Relaxed crystal structures

La2NiS (Cmcm), relaxed in r2SCAN:
{"group": "Cmcm", "cell": {"a": 3.999, "b": 23.523, "c": 4.216}, "sites": [["La", "4c", 0, 0.0631, 0.25], ["La", "4c", 0, 0.3134, 0.25], ["Ni", "4c", 0, 0.4675, 0.25], ["S", "4c", 0, 0.1889, 0.25]]}

La5Ni2B2N5 (I4/mmm), relaxed in r2SCAN:
{"group": "I4/mmm", "cell": {"a": 3.758, "c": 30.449}, "sites": [["La", "2b", 0, 0, 0.5], ["La", "4e", 0, 0, 0.0856], ["La", "4e", 0, 0, 0.3283], ["Ni", "4d", 0, 0.5, 0.25], ["B", "4e", 0, 0, 0.2176], ["N", "2a", 0, 0, 0], ["N", "4e", 0, 0, 0.1702], ["N", "4e", 0, 0, 0.4127]]}

La2NiOs3 (R-3m), relaxed in r2SCAN:
{"group": "R-3m", "cell": {"a": 5.292, "c": 13.792}, "sites": [["La", "6c", 0, 0, 0.3773], ["Ni", "3a", 0, 0, 0], ["Os", "9d", 0.5, 0, 0.5]]}

La2NiIr3 (R-3m), relaxed in r2SCAN:
{"group": "R-3m", "cell": {"a": 5.482, "c": 12.662}, "sites": [["La", "6c", 0, 0, 0.3736], ["Ni", "3a", 0, 0, 0], ["Ir", "9d", 0.5, 0, 0.5]]}

La3NiIr2P3 (I41md), relaxed in revTPSS:
{"group": "I4_1md", "cell": {"a": 4.089, "c": 42.402}, "sites": [["La", "4a", 0, 0, 0], ["La", "4a", 0, 0, 0.3344], ["La", "4a", 0, 0, 0.667], ["Ni", "4a", 0, 0, 0.1967], ["Ir", "4a", 0, 0, 0.5289], ["Ir", "4a", 0, 0, 0.8635], ["P", "4a", 0, 0, 0.1422], ["P", "4a", 0, 0, 0.4719], ["P", "4a", 0, 0, 0.8074]]}

La3NiRh2P3 (P63/mmc), relaxed in r2SCAN:
{"group": "P6_3/mmc", "cell": {"a": 4.091, "c": 25.052}, "sites": [["La", "2a", 0, 0, 0], ["La", "4e", 0, 0, 0.1677], ["Ni", "2c", "1/3", "2/3", 0.25], ["Rh", "4f", "1/3", "2/3", 0.5811], ["P", "2d", "1/3", "2/3", 0.75], ["P", "4f", "1/3", "2/3", 0.0875]]}

La2NiIrSi2 (Imm2), relaxed in revTPSS:
{"group": "Imm2", "cell": {"a": 4.232, "b": 4.174, "c": 13.974}, "sites": [["La", "2a", 0, 0, 0], ["La", "2b", 0, 0.5, 0.2505], ["Ni", "2a", 0, 0, 0.587], ["Ir", "2b", 0, 0.5, 0.8386], ["Si", "2a", 0, 0, 0.4225], ["Si", "2b", 0, 0.5, 0.6649]]}

LaNiP2 (Pnma), relaxed in r2SCAN:
{"group": "Pnma", "cell": {"a": 20.225, "b": 3.793, "c": 3.892}, "sites": [["La", "4c", 0.1196, 0.25, 0.7051], ["Ni", "4c", 0.2505, 0.25, 0.2033], ["P", "4c", 0.0027, 0.25, 0.1722], ["P", "4c", 0.3087, 0.25, 0.7025]]}

La2NiZnP4 (I-42d), relaxed in r2SCAN:
{"group": "I-42d", "cell": {"a": 5.789, "c": 18.489}, "sites": [["La", "8d", 0.754, 0.25, 0.125], ["Ni", "4a", 0, 0, 0], ["Zn", "4b", 0, 0, 0.5], ["P", "16e", 0.2405, 0.2403, 0.0642]]}

La3NiSe4 (I-42d), relaxed in r2SCAN:
{"group": "I-42d", "cell": {"a": 9.455, "c": 8.776}, "sites": [["La", "4b", 0, 0, 0.5], ["La", "8d", 0.1577, 0.25, 0.125], ["Ni", "4a", 0, 0, 0], ["Se", "16e", 0.0633, 0.3266, 0.4461]]}

La2NiSe2S2 (I4/mmm), relaxed in PBEsol:
{"group": "I4/mmm", "cell": {"a": 4.438, "c": 15.24}, "sites": [["La", "4e", 0, 0, 0.3721], ["Ni", "2a", 0, 0, 0], ["Se", "4e", 0, 0, 0.1734], ["S", "4c", 0, 0.5, 0]]}

La2NiSe2S2 (I4/mmm), relaxed in r2SCAN:
{"group": "I4/mmm", "cell": {"a": 4.542, "c": 15.46}, "sites": [["La", "4e", 0, 0, 0.3714], ["Ni", "2a", 0, 0, 0], ["Se", "4e", 0, 0, 0.1749], ["S", "4c", 0, 0.5, 0]]}

La3Ni2S7 (I4/mmm), relaxed in r2SCAN:
{"group": "I4/mmm", "cell": {"a": 4.502, "c": 23.836}, "sites": [["La", "2b", 0, 0, 0.5], ["La", "4e", 0, 0, 0.3249], ["Ni", "4e", 0, 0, 0.1039], ["S", "2a", 0, 0, 0], ["S", "4e", 0, 0, 0.2042], ["S", "8g", 0, 0.5, 0.0936]]}

SrLa7Ni4Se8S8 (Cm), relaxed in r2SCAN:
{"group": "Cm", "cell": {"a": 12.691, "b": 12.709, "c": 8.53, "beta": 111.83}, "sites": [["Sr", "2a", 0.318, 0, 0.2688], ["La", "2a", 0.8141, 0, 0.2591], ["La", "4b", 0.0639, 0.2512, 0.2555], ["La", "2a", 0.1859, 0, 0.7457], ["La", "2a", 0.6854, 0, 0.7379], ["La", "4b", 0.4352, 0.2507, 0.7404], ["Ni", "2a", 0.0106, 0, 0.0394], ["Ni", "2a", 0.5039, 0, 0.0166], ["Ni", "4b", 0.2606, 0.2494, 0.0418], ["S", "4b", 0.1222, 0.1272, -0.0037], ["S", "4b", 0.375, 0.1281, -0.0056], ["S", "4b", 0.6261, 0.1253, -0.0028], ["S", "4b", 0.8742, 0.1245, -0.001], ["Se", "2a", 0.0837, 0, 0.354], ["Se", "2a", 0.5915, 0, 0.3482], ["Se", "4b", 0.3382, 0.2546, 0.3531], ["Se", "2a", 0.9113, 0, 0.6465], ["Se", "2a", 0.4162, 0, 0.663], ["Se", "4b", 0.1598, 0.2507, 0.6391]]}

SrLa7Ni4Se8S8 (Cm), relaxed in PBEsol:
{"group": "Cm", "cell": {"a": 12.127, "b": 12.128, "c": 8.682, "beta": 110.42}, "sites": [["Sr", "2a", 0.3173, 0, 0.269], ["La", "2a", 0.8143, 0, 0.2566], ["La", "4b", 0.0635, 0.25, 0.2536], ["La", "2a", 0.1865, 0, 0.7451], ["La", "2a", 0.6854, 0, 0.7423], ["La", "4b", 0.4353, 0.2497, 0.741], ["Ni", "2a", 0.0197, 0, 0.0725], ["Ni", "2a", 0.5171, 0, 0.0742], ["Ni", "4b", 0.2685, 0.2485, 0.0736], ["S", "4b", 0.1217, 0.1269, -0.0075], ["S", "4b", 0.375, 0.1268, -0.0062], ["S", "4b", 0.6252, 0.1248, -0.0013], ["S", "4b", 0.874, 0.1248, -0.0025], ["Se", "2a", 0.0862, 0, 0.3653], ["Se", "2a", 0.5968, 0, 0.3655], ["Se", "4b", 0.3413, 0.2553, 0.3652], ["Se", "2a", 0.9097, 0, 0.6404], ["Se", "2a", 0.4123, 0, 0.6467], ["Se", "4b", 0.1589, 0.2504, 0.6355]]}
